Relaxed crystal structures

TlNb6S8 (P-3), relaxed in r2SCAN:
{"group": "P-3", "cell": {"a": 9.721, "c": 3.38}, "sites": [["Tl", "1a", 0, 0, 0], ["Nb", "6g", 0.4857, 0.1093, 0.2491], ["S", "2d", "1/3", "2/3", 0.2506], ["S", "6g", 0.3466, 0.2878, 0.2524]]}

TlV6S8 (P-3), relaxed in r2SCAN:
{"group": "P-3", "cell": {"a": 9.367, "c": 3.478}, "sites": [["Tl", "1a", 0, 0, 0], ["V", "6g", 0.4854, 0.1289, 0.2381], ["S", "2d", "1/3", "2/3", 0.263], ["S", "6g", 0.3546, 0.3078, 0.2539]]}

TlV6S8 (P-3), no spin, relaxed in r2SCAN:
{"group": "P-3", "cell": {"a": 9.248, "c": 3.22}, "sites": [["Tl", "1a", 0, 0, 0], ["V", "6g", 0.4886, 0.1103, 0.2484], ["S", "2d", "1/3", "2/3", 0.2507], ["S", "6g", 0.3489, 0.2949, 0.2534]]}

TlV6S8 (P-3), relaxed in LDA:
{"group": "P-3", "cell": {"a": 8.968, "c": 3.164}, "sites": [["Tl", "1a", 0, 0, 0], ["V", "6g", 0.4902, 0.119, 0.2485], ["S", "2d", "1/3", "2/3", 0.2513], ["S", "6g", 0.3471, 0.2936, 0.254]]}

AlMo6S8 (P1), relaxed in r2SCAN:
{"group": "P1", "cell": {"a": 6.533, "b": 6.499, "c": 6.591, "alpha": 96.62, "beta": 94.74, "gamma": 97.43}, "sites": [["Al", "1a", 0.138, 0.947, 0.915], ["Mo", "1a", 0.4043, 0.5401, 0.2263], ["Mo", "1a", 0.5367, 0.2276, 0.4006], ["Mo", "1a", 0.2204, 0.4079, 0.5436], ["Mo", "1a", 0.5918, 0.4622, 0.7745], ["Mo", "1a", 0.4597, 0.774, 0.5893], ["Mo", "1a", 0.7723, 0.5971, 0.4545], ["S", "1a", 0.1932, 0.1908, 0.1985], ["S", "1a", 0.8036, 0.8096, 0.7978], ["S", "1a", 0.2722, 0.6314, 0.8747], ["S", "1a", 0.6269, 0.8707, 0.2865], ["S", "1a", 0.8566, 0.2899, 0.6229], ["S", "1a", 0.7102, 0.3784, 0.1291], ["S", "1a", 0.3577, 0.1319, 0.7203], ["S", "1a", 0.1344, 0.7128, 0.3749]]}

ZnMo6S8 (P1), relaxed in r2SCAN:
{"group": "P1", "cell": {"a": 6.524, "b": 6.489, "c": 6.604, "alpha": 96.18, "beta": 94, "gamma": 95.43}, "sites": [["Zn", "1a", 0.11, 0.958, 0.932], ["Mo", "1a", 0.3941, 0.5443, 0.2295], ["Mo", "1a", 0.53, 0.2311, 0.4118], ["Mo", "1a", 0.2106, 0.4086, 0.5555], ["Mo", "1a", 0.5814, 0.459, 0.7865], ["Mo", "1a", 0.4474, 0.7718, 0.5972], ["Mo", "1a", 0.7651, 0.5984, 0.4598], ["S", "1a", 0.1922, 0.2053, 0.2146], ["S", "1a", 0.7856, 0.7983, 0.7991], ["S", "1a", 0.2636, 0.6276, 0.881], ["S", "1a", 0.6114, 0.8701, 0.2898], ["S", "1a", 0.8501, 0.2894, 0.6276], ["S", "1a", 0.7046, 0.3815, 0.137], ["S", "1a", 0.3567, 0.1352, 0.73], ["S", "1a", 0.1236, 0.7168, 0.3869]]}

TlTi6S8 (P-3), relaxed in r2SCAN:
{"group": "P-3", "cell": {"a": 9.507, "c": 3.418}, "sites": [["Tl", "1a", 0, 0, 0], ["Ti", "6g", 0.4888, 0.135, 0.2493], ["S", "2d", "1/3", "2/3", 0.2507], ["S", "6g", 0.3575, 0.3092, 0.2515]]}

PbV6S8 (P1), relaxed in r2SCAN:
{"group": "P1", "cell": {"a": 3.463, "b": 9.306, "c": 9.322, "alpha": 60.24, "beta": 89.7, "gamma": 89.54}, "sites": [["Pb", "1a", 0, 0, 0], ["V", "1a", 0.4296, 0.3472, 0.5173], ["V", "1a", 0.4322, 0.511, 0.133], ["V", "1a", 0.4379, 0.1173, 0.3648], ["V", "1a", 0.9356, 0.8605, 0.6481], ["V", "1a", 0.9452, 0.4796, 0.879], ["V", "1a", 0.9451, 0.6377, 0.4884], ["S", "1a", 0.437, 0.6396, 0.3111], ["S", "1a", 0.438, 0.2995, 0.0534], ["S", "1a", 0.4398, 0.0371, 0.6533], ["S", "1a", 0.4422, 0.6568, 0.6724], ["S", "1a", 0.932, 0.325, 0.3365], ["S", "1a", 0.9335, 0.3437, 0.6994], ["S", "1a", 0.9351, 0.9457, 0.353], ["S", "1a", 0.9373, 0.692, 0.959]]}

CrTi6S8 (Pm), relaxed in r2SCAN:
{"group": "Pm", "cell": {"a": 5.852, "b": 3.39, "c": 12.389, "beta": 99.59}, "sites": [["Cr", "1a", 0.335, 0, 0.005], ["S", "1a", 0.7039, 0, 0.124], ["S", "1b", 0.1927, 0.5, 0.1204], ["Ti", "1a", 0.0768, 0, 0.2379], ["Ti", "1b", 0.57, 0.5, 0.2369], ["S", "1a", 0.4547, 0, 0.3716], ["S", "1b", 0.9531, 0.5, 0.3713], ["Ti", "1a", 0.1652, 0, 0.4968], ["Ti", "1b", 0.6639, 0.5, 0.4979], ["S", "1a", 0.5439, 0, 0.6263], ["S", "1b", 0.0427, 0.5, 0.6243], ["Ti", "1a", 0.2558, 0, 0.7557], ["Ti", "1b", 0.756, 0.5, 0.7605], ["S", "1a", 0.9658, 0, 0.8729], ["S", "1b", 0.4611, 0.5, 0.8752]]}

TiNb6S8 (P2/m), relaxed in r2SCAN:
{"group": "P2/m", "cell": {"a": 5.77, "b": 3.323, "c": 12.941, "beta": 90.3}, "sites": [["Ti", "1a", 0, 0, 0], ["Nb", "2m", 0.0008, 0, 0.2484], ["Nb", "2n", 0.4927, 0.5, 0.2459], ["Nb", "1c", 0, 0, 0.5], ["Nb", "1h", 0.5, 0.5, 0.5], ["S", "2m", 0.3285, 0, 0.1242], ["S", "2n", 0.827, 0.5, 0.1233], ["S", "2m", 0.3322, 0, 0.373], ["S", "2n", 0.8311, 0.5, 0.3723]]}

Nb6VS8 (P2/m), relaxed in r2SCAN:
{"group": "P2/m", "cell": {"a": 5.767, "b": 3.324, "c": 12.82, "beta": 90.21}, "sites": [["V", "1a", 0, 0, 0], ["Nb", "2m", 0.0034, 0, 0.246], ["Nb", "2n", 0.4929, 0.5, 0.2435], ["Nb", "1c", 0, 0, 0.5], ["Nb", "1h", 0.5, 0.5, 0.5], ["S", "2m", 0.3309, 0, 0.1207], ["S", "2n", 0.8272, 0.5, 0.1194], ["S", "2m", 0.3327, 0, 0.3716], ["S", "2n", 0.8322, 0.5, 0.3703]]}
